Relaxed surfaces of Ba4Li2Si4TeO12 (I-42m)

Miller indices refer to the conventional cell with roughly a = 9.6 Å, c = 9.6 Å. A slab's termination, or an adsorbate's site, needn't be the most stable one. Unless it was free, the lattice is the bulk crystal's, which may come from another functional.

A (101) slab (16 Ba, 8 Li, 48 O, 16 Si and 4 Te atoms), relaxed in r2SCAN with the first 38 atoms held:
92
Lattice="9.4061 0 0 0 13.5713 0 0 0 29.4049" pbc="T T F"
O 6.04 2.747 12.161
O 1.629 4.893 12.177
O 1.337 9.532 12.161
O 6.332 11.679 12.177
O 3.366 2.985 12.391
O 7.778 4.7 12.378
O 8.069 9.771 12.391
O 3.075 11.485 12.378
O 4.563 0.657 12.563
O 9.267 7.443 12.563
Si 4.703 2.193 12.976
Li 0 5.555 13.007
Si 0 8.978 12.976
Li 4.703 12.341 13.007
O 4.843 2.666 14.494
O 0.14 9.451 14.494
Te 0 0.533 14.702
Ba 7.42 3.421 14.724
Ba 2.717 4.43 14.68
Te 4.703 7.318 14.702
Ba 2.717 10.207 14.724
Ba 7.42 11.215 14.68
O 0.14 5.186 14.911
O 4.843 11.971 14.911
Li 4.703 2.296 16.398
Si 0 5.658 16.429
Li 0 9.081 16.398
Si 4.703 12.444 16.429
O 4.563 0.408 16.842
O 9.267 7.194 16.842
O 3.075 3.151 17.027
O 8.069 4.866 17.014
O 7.778 9.937 17.027
O 3.366 11.652 17.014
O 6.332 2.958 17.228
O 1.337 5.105 17.243
O 1.629 9.744 17.228
O 6.04 11.89 17.243
Ba 7.171 4.204 7.952
Ba 7.708 9.955 8.035
O 4.969 5.015 8.115
O 9.377 11.713 8.109
Te 8.87 6.939 8.457
Si 4.655 5.399 9.624
Si 0.062 12.207 9.609
Li 0.039 2.09 9.904
O 9.335 0.198 9.99
O 4.566 6.949 10.046
Li 4.669 8.839 9.973
O 7.75 2.896 10.22
O 3.345 4.627 10.232
O 3.107 9.613 10.322
O 6.383 9.568 10.347
O 8.113 11.491 10.319
O 5.995 4.82 10.476
O 1.342 11.652 10.478
O 1.579 2.641 10.574
Ba 1.969 7.18 10.78
Si 2.392 3.798 11.288
Si 6.987 3.814 11.309
Si 2.315 10.579 11.287
Si 7.135 10.608 11.307
Ba 7.126 0.411 11.395
Ba 6.822 7.156 11.638
Ba 2.041 0.389 11.843
Ba 6.744 7.462 17.562
Ba 2.119 0.696 17.767
Ba 2.423 7.44 18.01
Si 2.284 4.037 18.096
Si 7.095 4.053 18.116
Si 2.432 10.815 18.098
Si 7.018 10.844 18.118
Ba 6.672 0.671 18.625
O 6.282 5.21 18.831
O 1.292 3.031 18.929
O 6.045 9.77 18.927
O 3.41 9.931 19.086
O 7.81 11.81 19.083
O 1.68 11.855 19.058
O 8.048 3.224 19.173
O 3.047 4.956 19.185
O 9.269 0.902 19.359
O 4.632 7.653 19.415
Li 9.372 12.583 19.432
Li 4.742 5.761 19.5
Si 9.358 2.452 19.781
Si 4.765 9.215 19.796
Te 4.167 0.913 20.948
O 0.265 2.836 21.29
O 4.674 9.709 21.296
Ba 3.005 11.467 21.37
Ba 2.468 3.647 21.453

A (101) slab (8 Ba, 4 Li, 24 O, 8 Si and 2 Te atoms), relaxed in r2SCAN with the first 17 atoms held:
46
Lattice="8.2561 0 0 2.898 7.7308 0 0 0 29.1744" pbc="T T F"
O 2.558 3.4 12.161
O 6.205 6.282 12.177
O 3.885 1.066 12.391
O 8.219 3.715 12.378
O 5.116 3.376 12.563
Si 3.775 2.616 12.976
Li 6.588 4.566 13.007
O 3.307 2.462 14.494
Ba 9.474 4.149 14.724
Ba 5.966 7.44 14.68
Te 10.716 7.427 14.702
O 6.813 4.892 14.911
Li 3.69 2.558 16.398
Si 6.503 4.507 16.429
O 5.321 3.518 16.842
O 3.915 0.732 17.027
O 7.916 3.86 17.014
Ba 8.89 3.597 8.004
Ba 4.074 0.621 8.096
Te 5.48 3.701 8.066
O 1.504 1.217 8.161
Si 1.12 0.773 9.664
O 2.825 7.506 9.995
Li 9.49 6.543 10.138
O 2.534 0.142 10.248
O 9.667 4.696 10.205
O 7.963 7.546 10.392
O 9.072 2.187 10.47
Ba 4.162 5.26 10.919
Si 9.399 3.574 11.335
Si 6.656 7.547 11.336
Ba 6.818 1.455 12.014
O 2.232 3.606 17.082
O 6.147 5.95 17.125
Ba 6.596 1.249 17.691
Si 9.196 3.521 18.058
Si 6.529 7.278 18.09
O 8.796 2.14 18.713
Ba 3.921 5.139 18.703
O 7.995 6.968 18.751
O 9.377 4.735 19.134
O 5.307 7.317 19.092
O 10.536 7.066 19.202
Li 0.922 0.561 19.548
Si 9.184 6.291 19.709
O 8.883 6.337 21.244

A (100) slab (12 Ba, 6 Li, 36 O, 12 Si and 3 Te atoms), relaxed in r2SCAN with the first 37 atoms held:
69
Lattice="9.4061 0 0 0 9.7829 0 0 0 31.3552" pbc="T T F"
O 3.366 0.165 12.312
O 6.04 9.618 12.312
O 0.14 3.499 12.603
O 9.267 6.284 12.603
Ba 2.717 2.794 12.961
Ba 6.689 6.989 12.961
Si 4.703 0 13.283
Si 0 4.891 13.369
Ba 7.42 2.098 13.691
Ba 1.986 7.685 13.691
O 4.843 1.393 14.049
O 4.563 8.39 14.049
O 8.069 4.726 14.341
O 1.337 5.057 14.341
O 3.075 3.499 15.538
O 6.332 6.284 15.538
Te 0 0 15.678
Li 4.703 2.446 15.678
Si 2.308 4.891 15.678
Si 7.098 4.891 15.678
Li 4.703 7.337 15.678
O 6.332 3.499 15.817
O 3.075 6.284 15.817
O 1.337 4.726 17.015
O 8.069 5.057 17.015
O 4.563 1.393 17.306
O 4.843 8.39 17.306
Ba 1.986 2.098 17.664
Ba 7.42 7.685 17.664
Si 0 4.891 17.986
Si 4.703 0 18.072
Ba 6.689 2.794 18.394
Ba 2.717 6.989 18.394
O 9.267 3.499 18.752
O 0.14 6.284 18.752
O 6.04 0.165 19.044
O 3.366 9.618 19.044
O 4.774 1.405 7.866
O 4.632 8.378 7.866
Si 4.703 0 8.61
Ba 6.346 2.7 9.07
Ba 3.06 7.083 9.07
O 6.012 0.096 9.65
O 3.394 9.687 9.65
Si 2.412 0.017 10.949
Si 6.994 9.766 10.949
O 1.531 1.327 10.999
O 7.675 1.458 11.04
O 1.732 8.325 11.04
O 7.875 8.456 10.999
Te 4.703 4.891 11.11
Li 9.394 2.151 11.219
Li 0.012 7.631 11.219
Li 0.012 2.151 20.136
Li 9.394 7.631 20.136
Te 4.703 4.891 20.246
O 1.732 1.458 20.315
O 7.675 8.325 20.315
Si 6.994 0.017 20.406
O 7.875 1.327 20.356
O 1.531 8.456 20.356
Si 2.412 9.766 20.406
O 3.394 0.096 21.705
O 6.012 9.687 21.705
Ba 3.06 2.7 22.285
Ba 6.346 7.083 22.285
Si 4.703 0 22.745
O 4.632 1.405 23.489
O 4.774 8.378 23.489
